Relaxed surfaces of CsTe3Mg4Sb (P-3m1)

Miller indices refer to the conventional cell with roughly a = 4.7 Å, c = 33.0 Å. A slab's termination, or an adsorbate's site, needn't be the most stable one. Unless it was free, the lattice is the bulk crystal's, which may come from another functional.

A (0001) slab (4 Cs, 16 Mg, 4 Sb and 12 Te atoms), relaxed in r2SCAN+rVV10:
36
Lattice="4.6698 0 0 0 8.0884 0 0 0 49.7446" pbc="T T F"
Cs 0 8.076 8.619
Te 0 2.706 10.946
Te 2.335 6.735 10.985
Mg 2.335 1.396 12.001
Mg 0 5.351 11.983
Mg 0 2.694 14.311
Mg 2.335 6.754 14.381
Sb 2.335 1.361 14.739
Sb 0 5.392 14.717
Mg 2.335 1.35 17.537
Mg 0 5.383 17.522
Te 0 2.694 18.395
Te 2.335 6.735 18.38
Mg 0 2.697 21.172
Mg 2.335 6.739 21.163
Te 2.335 1.345 22.138
Te 0 5.394 22.136
Cs 2.335 4.045 24.871
Cs 0 8.087 24.874
Te 0 2.699 27.607
Te 2.335 6.739 27.609
Mg 2.335 1.347 28.573
Mg 0 5.393 28.582
Te 2.335 1.35 31.35
Te 0 5.397 31.365
Mg 0 2.695 32.207
Mg 2.335 6.75 32.223
Sb 0 2.683 35.005
Sb 2.335 6.741 35.028
Mg 2.335 1.35 35.433
Mg 0 5.379 35.363
Mg 0 2.648 37.743
Mg 2.335 6.782 37.762
Te 2.335 1.338 38.798
Te 0 5.398 38.759
Cs 2.335 4.057 41.126

A (01-12) slab (6 Cs, 24 Mg, 6 Sb and 18 Te atoms), relaxed in r2SCAN+rVV10:
54
Lattice="4.6698 0 0 0 34.331 0 0 0 27.7324" pbc="T T F"
Sb 0 27.167 8.425
Te 2.335 10.086 8.71
Mg 2.335 12.718 9.165
Mg 0 29.77 9.227
Te 0 14.212 9.371
Te 2.335 31.34 9.363
Cs 0 0.045 9.626
Cs 2.335 17.355 9.66
Mg 2.335 27.443 9.964
Mg 0 9.619 10.138
Mg 2.335 5.773 10.222
Mg 0 25.074 10.172
Te 2.335 3.004 10.684
Te 0 20.153 10.694
Sb 0 6.873 10.95
Te 2.335 24.055 11.263
Mg 2.335 21.208 11.771
Mg 0 4.188 11.918
Mg 0 13.899 12.187
Mg 2.335 31.037 12.196
Te 0 11.063 12.644
Sb 2.335 28.302 12.667
Te 0 32.429 13.038
Te 2.335 15.135 13.097
Mg 0 7.868 13.574
Mg 2.335 25.643 13.583
Cs 2.335 0.953 13.866
Cs 0 18.118 13.866
Mg 2.335 10.594 14.15
Mg 0 28.369 14.159
Te 2.335 21.102 14.635
Te 0 3.808 14.694
Sb 2.335 7.935 15.065
Te 0 25.174 15.088
Mg 2.335 5.2 15.536
Mg 0 22.338 15.545
Mg 0 32.049 15.815
Mg 2.335 15.029 15.961
Te 2.335 12.182 16.47
Sb 0 29.364 16.782
Te 0 16.084 17.038
Te 2.335 33.233 17.048
Mg 2.335 30.464 17.511
Mg 0 11.163 17.56
Mg 0 26.618 17.595
Mg 2.335 8.793 17.769
Cs 0 1.861 18.106
Cs 2.335 18.882 18.072
Te 2.335 4.896 18.37
Te 0 22.025 18.362
Mg 0 6.467 18.506
Mg 2.335 23.519 18.567
Te 2.335 26.151 19.022
Sb 0 9.07 19.307

A (11-20) slab (10 Cs, 40 Mg, 10 Sb and 30 Te atoms), relaxed in r2SCAN+rVV10:
90
Lattice="8.0884 0 0 0 33.3646 0 0 0 25.7197" pbc="T T F"
Sb 5.496 6.496 7.773
Cs 0 16.682 7.83
Sb 2.593 26.868 7.773
Cs 0 0 7.868
Te 2.434 10.232 8.101
Te 5.655 23.133 8.101
Te 2.709 2.988 8.281
Te 5.451 13.966 8.27
Te 2.638 19.399 8.27
Te 5.38 30.377 8.281
Mg 2.848 5.9 8.372
Mg 5.24 27.465 8.372
Mg 4.786 9.009 8.642
Mg 3.303 24.355 8.642
Mg 5.206 4.027 8.91
Mg 2.883 29.338 8.91
Mg 3.198 12.689 8.97
Mg 4.891 20.676 8.97
Cs 4.044 0 10.351
Mg 6.577 6.845 10.383
Mg 1.266 9.336 10.443
Mg 6.822 24.029 10.443
Mg 1.511 26.519 10.383
Sb 1.223 6.537 10.466
Te 6.591 10.103 10.523
Mg 6.683 12.983 10.501
Cs 4.044 16.682 10.5
Mg 1.405 20.381 10.501
Te 1.498 23.262 10.523
Sb 6.865 26.828 10.466
Te 6.835 2.586 10.57
Te 1.295 13.943 10.57
Te 6.794 19.422 10.57
Te 1.254 30.779 10.57
Mg 1.368 3.762 10.654
Mg 6.72 29.602 10.654
Cs 0 0 12.86
Te 2.756 2.638 12.86
Mg 5.421 3.668 12.86
Sb 5.335 6.441 12.86
Mg 2.594 6.761 12.86
Mg 5.279 9.264 12.86
Te 2.57 10.15 12.86
Mg 2.65 12.996 12.86
Te 5.358 13.838 12.86
Cs 0 16.682 12.86
Te 2.73 19.526 12.86
Mg 5.438 20.369 12.86
Te 5.519 23.215 12.86
Mg 2.809 24.101 12.86
Mg 5.495 26.604 12.86
Sb 2.753 26.924 12.86
Mg 2.668 29.697 12.86
Te 5.332 30.727 12.86
Te 6.835 2.586 15.15
Mg 1.368 3.762 15.065
Te 1.295 13.943 15.15
Te 6.794 19.422 15.15
Mg 6.72 29.602 15.065
Te 1.254 30.779 15.15
Te 6.591 10.103 15.197
Mg 6.683 12.983 15.219
Cs 4.044 16.682 15.219
Mg 1.405 20.381 15.219
Te 1.498 23.262 15.197
Sb 1.223 6.537 15.254
Mg 6.577 6.845 15.337
Mg 1.266 9.336 15.276
Mg 6.822 24.029 15.276
Mg 1.511 26.519 15.337
Sb 6.865 26.828 15.254
Cs 4.044 0 15.369
Mg 5.206 4.027 16.81
Mg 3.198 12.689 16.75
Mg 4.891 20.676 16.75
Mg 2.883 29.338 16.81
Mg 4.786 9.009 17.078
Mg 3.303 24.355 17.078
Mg 2.848 5.9 17.348
Mg 5.24 27.465 17.348
Te 2.709 2.988 17.439
Te 5.451 13.966 17.449
Te 2.638 19.399 17.449
Te 5.38 30.377 17.439
Te 2.434 10.232 17.618
Te 5.655 23.133 17.618
Cs 0 0 17.852
Sb 5.496 6.496 17.946
Cs 0 16.682 17.889
Sb 2.593 26.868 17.946

A (10-10) slab (12 Cs, 48 Mg, 12 Sb and 36 Te atoms), relaxed in r2SCAN+rVV10 with the first 40 atoms held:
108
Lattice="9.3397 0 0 0 33.3646 0 0 0 28.5126" pbc="T T F"
Cs 2.335 0 12.234
Cs 7.005 0 12.234
Cs 2.335 16.682 12.234
Cs 7.005 16.682 12.234
Te 0 2.694 13.582
Te 4.67 2.694 13.582
Mg 0 6.076 13.582
Mg 4.67 6.076 13.582
Te 0 10.176 13.582
Te 4.67 10.176 13.582
Mg 0 12.971 13.582
Mg 4.67 12.971 13.582
Te 0 19.403 13.582
Te 4.67 19.403 13.582
Mg 0 24.061 13.582
Mg 4.67 24.061 13.582
Sb 0 26.872 13.582
Sb 4.67 26.872 13.582
Mg 0 29.619 13.582
Mg 4.67 29.619 13.582
Mg 2.335 3.745 14.93
Mg 7.005 3.745 14.93
Sb 2.335 6.493 14.93
Sb 7.005 6.493 14.93
Mg 2.335 9.304 14.93
Mg 7.005 9.304 14.93
Te 2.335 13.961 14.93
Te 7.005 13.961 14.93
Mg 2.335 20.394 14.93
Mg 7.005 20.394 14.93
Te 2.335 23.189 14.93
Te 7.005 23.189 14.93
Mg 2.335 27.289 14.93
Mg 7.005 27.289 14.93
Te 2.335 30.671 14.93
Te 7.005 30.671 14.93
Cs 0 0 16.278
Cs 4.67 0 16.278
Cs 0 16.682 16.278
Cs 4.67 16.682 16.278
Cs 9.336 17.183 7.898
Cs 0 0.149 8.006
Sb 2.334 26.821 9.124
Sb 7.006 26.819 9.124
Te 2.32 2.706 9.539
Te 7.024 2.707 9.545
Te 2.336 9.988 9.514
Te 7.003 9.986 9.515
Te 2.312 19.428 9.602
Te 7.028 19.431 9.608
Mg 2.33 5.522 9.797
Mg 7.015 5.523 9.804
Mg 2.353 24.29 10.112
Mg 6.987 24.288 10.115
Mg 2.351 12.467 10.465
Mg 6.989 12.466 10.462
Mg 2.351 29.094 10.559
Mg 6.99 29.094 10.556
Mg 0 26.592 10.717
Mg 4.67 26.628 10.719
Sb 0.004 6.431 10.795
Sb 4.671 6.399 10.787
Mg 4.668 20.13 10.821
Mg 0.005 3.604 10.918
Mg 4.67 3.563 10.89
Mg 0.001 9.282 10.864
Mg 4.669 9.263 10.866
Te -0.001 13.919 10.88
Te 4.67 13.912 10.926
Mg 0.003 20.209 10.87
Te 0.001 23.137 10.944
Te 0 30.666 10.92
Te 4.669 23.085 10.954
Te 4.671 30.649 10.965
Te 7.004 2.715 17.548
Te 2.335 2.699 17.593
Te 2.334 10.228 17.569
Te 7.006 10.28 17.559
Mg 2.332 13.156 17.643
Te 2.336 19.445 17.632
Te 7.004 19.453 17.587
Mg 2.334 24.083 17.649
Mg 7.006 24.102 17.646
Mg 2.33 29.761 17.595
Mg 7.005 29.802 17.622
Mg 7.007 13.235 17.691
Sb 2.331 26.934 17.718
Sb 7.003 26.966 17.725
Mg 7.005 6.737 17.794
Mg 2.335 6.773 17.796
Mg 4.685 4.271 17.956
Mg 9.324 4.27 17.954
Mg 9.324 20.898 18.047
Mg 4.686 20.898 18.05
Mg 4.687 9.076 18.398
Mg 9.322 9.074 18.401
Mg 0.005 27.842 18.716
Mg 4.659 27.842 18.709
Te 0.023 13.937 18.911
Te 4.647 13.933 18.905
Te 4.671 23.379 18.998
Te 9.338 23.377 18.999
Te 0.015 30.659 18.973
Te 4.651 30.658 18.967
Sb 0.001 6.544 19.389
Sb 4.669 6.546 19.388
Cs 2.335 33.215 20.507
Cs 2.339 16.181 20.614

A (10-10) slab (6 Cs, 24 Mg, 6 Sb and 18 Te atoms), relaxed in r2SCAN+rVV10 with the first 18 atoms held:
54
Lattice="4.6698 0 0 0 33.3646 0 0 0 29.8607" pbc="T T F"
Mg 2.335 3.745 13.582
Sb 2.335 6.493 13.582
Mg 2.335 9.304 13.582
Te 2.335 13.961 13.582
Mg 2.335 20.394 13.582
Te 2.335 23.189 13.582
Mg 2.335 27.289 13.582
Te 2.335 30.671 13.582
Cs 0 0 14.93
Cs 0 16.682 14.93
Te 2.335 2.694 16.278
Mg 2.335 6.076 16.278
Te 2.335 10.176 16.278
Mg 2.335 12.971 16.278
Te 2.335 19.403 16.278
Mg 2.335 24.061 16.278
Sb 2.335 26.872 16.278
Mg 2.335 29.619 16.278
Sb 2.335 26.844 7.713
Te 2.335 19.69 8.359
Mg 2.335 24.325 8.769
Mg 2.335 29.116 9.179
Mg 0 26.597 9.275
Mg 0 20.36 9.565
Te 0 30.684 9.641
Te 0 23.258 9.754
Cs 2.335 0.146 10.569
Cs 2.335 16.893 10.575
Sb 0 26.96 12.122
Te 0 2.843 12.2
Te 0 10.019 12.21
Mg 0 29.703 12.269
Te 0 19.407 12.369
Mg 0 24.186 12.393
Mg 0 5.672 12.508
Mg 0 12.478 13.198
Mg 0 20.887 16.662
Mg 0 27.693 17.352
Mg 0 9.179 17.468
Te 0 13.958 17.492
Mg 0 3.661 17.592
Sb 0 6.404 17.738
Te 0 23.346 17.651
Te 0 30.521 17.661
Cs 2.335 16.472 19.286
Cs 2.335 33.219 19.291
Te 0 10.106 20.107
Te 0 2.68 20.219
Mg 0 13.005 20.295
Mg 0 6.768 20.585
Mg 2.335 4.249 20.682
Mg 2.335 9.04 21.092
Te 2.335 13.675 21.502
Sb 2.335 6.521 22.148

A (0001) slab (8 Cs, 32 Mg, 8 Sb and 24 Te atoms), relaxed in r2SCAN+rVV10 with the first 38 atoms held:
72
Lattice="4.6698 0 0 0 8.0884 0 0 0 83.1093" pbc="T T F"
Cs 0 0 24.872
Cs 2.335 4.044 24.872
Te 0 2.696 27.566
Te 2.335 6.74 27.566
Mg 2.335 1.348 28.617
Mg 0 5.392 28.617
Mg 0 2.696 30.948
Mg 2.335 6.74 30.948
Sb 2.335 1.348 31.365
Sb 0 5.392 31.365
Mg 2.335 1.348 34.176
Mg 0 5.392 34.176
Te 0 2.696 35.048
Te 2.335 6.74 35.048
Mg 0 2.696 37.843
Mg 2.335 6.74 37.843
Te 2.335 1.348 38.834
Te 0 5.392 38.834
Cs 0 0 41.555
Cs 2.335 4.044 41.555
Te 0 2.696 44.276
Te 2.335 6.74 44.276
Mg 2.335 1.348 45.266
Mg 0 5.392 45.266
Te 2.335 1.348 48.061
Te 0 5.392 48.061
Mg 0 2.696 48.933
Mg 2.335 6.74 48.933
Sb 0 2.696 51.744
Sb 2.335 6.74 51.744
Mg 2.335 1.348 52.161
Mg 0 5.392 52.161
Mg 0 2.696 54.492
Mg 2.335 6.74 54.492
Te 2.335 1.348 55.543
Te 0 5.392 55.543
Cs 0 0 58.237
Cs 2.335 4.044 58.237
Cs 0 8.029 8.641
Te 0 2.706 10.925
Te 2.335 6.742 11.045
Mg 0 5.332 11.946
Mg 2.335 1.421 11.961
Te 2.335 1.366 14.743
Te 0 5.398 14.727
Mg 0 2.71 15.604
Mg 2.335 6.751 15.582
Sb 0 2.69 18.402
Sb 2.335 6.729 18.386
Mg 2.335 1.338 18.755
Mg 0 5.386 18.785
Mg 0 2.689 21.135
Mg 2.335 6.744 21.122
Te 0 5.392 22.149
Te 2.335 1.344 22.163
Te 0 2.7 60.946
Te 2.335 6.74 60.96
Mg 2.335 1.355 61.974
Mg 0 5.388 61.987
Mg 2.335 6.747 64.325
Mg 0 2.706 64.354
Sb 2.335 1.354 64.707
Sb 0 5.403 64.723
Mg 2.335 1.334 67.506
Mg 0 5.381 67.527
Te 0 2.678 68.367
Te 2.335 6.734 68.383
Mg 0 2.623 71.148
Mg 2.335 6.801 71.163
Te 0 5.391 72.064
Te 2.335 1.338 72.184
Cs 2.335 4.103 74.468

A (10-10) slab (20 Cs, 80 Mg, 20 Sb and 60 Te atoms), relaxed in r2SCAN+rVV10 with the first 72 atoms held:
180
Lattice="9.3397 0 0 0 33.3646 0 0 0 36.601" pbc="T T F"
Mg 2.335 3.745 14.93
Mg 7.005 3.745 14.93
Sb 2.335 6.493 14.93
Sb 7.005 6.493 14.93
Mg 2.335 9.304 14.93
Mg 7.005 9.304 14.93
Te 2.335 13.961 14.93
Te 7.005 13.961 14.93
Mg 2.335 20.394 14.93
Mg 7.005 20.394 14.93
Te 2.335 23.189 14.93
Te 7.005 23.189 14.93
Mg 2.335 27.289 14.93
Mg 7.005 27.289 14.93
Te 2.335 30.671 14.93
Te 7.005 30.671 14.93
Cs 0 0 16.278
Cs 4.67 0 16.278
Cs 0 16.682 16.278
Cs 4.67 16.682 16.278
Te 2.335 2.694 17.626
Te 7.005 2.694 17.626
Mg 2.335 6.076 17.626
Mg 7.005 6.076 17.626
Te 2.335 10.176 17.626
Te 7.005 10.176 17.626
Mg 2.335 12.971 17.626
Mg 7.005 12.971 17.626
Te 2.335 19.403 17.626
Te 7.005 19.403 17.626
Mg 2.335 24.061 17.626
Mg 7.005 24.061 17.626
Sb 2.335 26.872 17.626
Sb 7.005 26.872 17.626
Mg 2.335 29.619 17.626
Mg 7.005 29.619 17.626
Mg 0 3.745 18.975
Mg 4.67 3.745 18.975
Sb 0 6.493 18.975
Sb 4.67 6.493 18.975
Mg 0 9.304 18.975
Mg 4.67 9.304 18.975
Te 0 13.961 18.975
Te 4.67 13.961 18.975
Mg 0 20.394 18.975
Mg 4.67 20.394 18.975
Te 0 23.189 18.975
Te 4.67 23.189 18.975
Mg 0 27.289 18.975
Mg 4.67 27.289 18.975
Te 0 30.671 18.975
Te 4.67 30.671 18.975
Cs 2.335 0 20.323
Cs 7.005 0 20.323
Cs 2.335 16.682 20.323
Cs 7.005 16.682 20.323
Te 0 2.694 21.671
Te 4.67 2.694 21.671
Mg 0 6.076 21.671
Mg 4.67 6.076 21.671
Te 0 10.176 21.671
Te 4.67 10.176 21.671
Mg 0 12.971 21.671
Mg 4.67 12.971 21.671
Te 0 19.403 21.671
Te 4.67 19.403 21.671
Mg 0 24.061 21.671
Mg 4.67 24.061 21.671
Sb 0 26.872 21.671
Sb 4.67 26.872 21.671
Mg 0 29.619 21.671
Mg 4.67 29.619 21.671
Cs 0 19.3 6.974
Cs 0 0.11 8.065
Sb 2.334 26.808 9.012
Sb 7.006 26.808 9.012
Te 2.336 10.028 9.529
Te 7.003 10.028 9.529
Te 2.314 2.708 9.584
Te 7.025 2.708 9.584
Te 2.318 19.761 9.658
Te 7.021 19.761 9.658
Mg 2.325 5.511 9.772
Mg 7.015 5.511 9.772
Mg 2.345 24.331 10.173
Mg 6.994 24.331 10.173
Mg 2.338 12.478 10.565
Mg 7.002 12.478 10.565
Mg 0 26.541 10.563
Mg 4.67 26.585 10.57
Sb 0 6.445 10.73
Sb 4.67 6.416 10.717
Mg 2.333 28.968 10.678
Mg 7.007 28.968 10.678
Mg 4.67 3.576 10.944
Mg 0 9.304 10.861
Mg 4.67 9.285 10.858
Te 0 30.645 10.933
Mg 0 3.607 10.996
Mg 0 20.376 11.034
Mg 4.67 20.364 10.956
Te 4.67 30.579 10.966
Te 0 13.894 11.07
Te 4.67 13.892 11.08
Te 4.67 23.243 11.137
Te 0 23.27 11.138
Cs 2.341 16.805 11.976
Cs 6.998 16.805 11.976
Cs 2.396 33.36 12.161
Cs 6.943 33.36 12.161
Sb 0 27.003 13.383
Sb 4.67 26.962 13.402
Mg 4.67 6.14 13.504
Mg 0 6.177 13.511
Te 0 10.139 13.606
Te 4.67 10.132 13.602
Mg 0 29.728 13.62
Mg 4.67 29.689 13.623
Te 0 2.672 13.669
Te 4.67 2.703 13.655
Mg 0 12.94 13.738
Mg 4.67 12.932 13.74
Te 0 19.414 13.691
Te 4.67 19.433 13.657
Mg 0 24.225 13.797
Mg 4.67 24.198 13.793
Mg 7.005 9.139 22.804
Mg 2.335 9.167 22.808
Te 2.335 13.932 22.944
Te 7.005 13.951 22.91
Mg 2.335 20.432 22.861
Mg 7.005 20.425 22.863
Te 2.335 30.661 22.946
Te 7.005 30.692 22.932
Mg 7.005 3.637 22.981
Mg 2.335 3.675 22.978
Te 2.335 23.233 22.999
Te 7.005 23.225 22.995
Mg 2.335 27.225 23.097
Mg 7.005 27.187 23.09
Sb 2.335 6.403 23.199
Sb 7.005 6.361 23.218
Cs 0.061 0.004 24.44
Cs 4.608 0.004 24.44
Cs 0.006 16.56 24.625
Cs 4.664 16.56 24.625
Te 2.335 10.122 25.464
Te 7.005 10.095 25.463
Te 2.335 19.473 25.521
Te 7.005 19.471 25.531
Te 2.335 2.786 25.635
Mg 2.335 13.001 25.645
Mg 7.005 12.989 25.567
Mg 7.005 29.757 25.605
Te 7.005 2.719 25.668
Mg 2.335 24.079 25.743
Mg 7.005 24.06 25.74
Mg 2.335 29.789 25.657
Mg 4.672 4.397 25.923
Mg 9.337 4.397 25.923
Sb 2.335 26.949 25.884
Sb 7.005 26.92 25.871
Mg 2.335 6.78 26.031
Mg 7.005 6.823 26.038
Mg 0.003 20.887 26.036
Mg 4.667 20.887 26.036
Mg 0.01 9.034 26.428
Mg 4.66 9.034 26.428
Mg 4.68 27.854 26.829
Mg 9.33 27.854 26.829
Te 4.687 13.603 26.943
Te 9.323 13.603 26.943
Te 4.69 30.656 27.017
Te 9.319 30.656 27.017
Te 0.002 23.336 27.072
Te 4.668 23.336 27.072
Sb 4.671 6.556 27.589
Sb 9.338 6.557 27.589
Cs 7.005 33.255 28.536
Cs 7.005 14.064 29.627
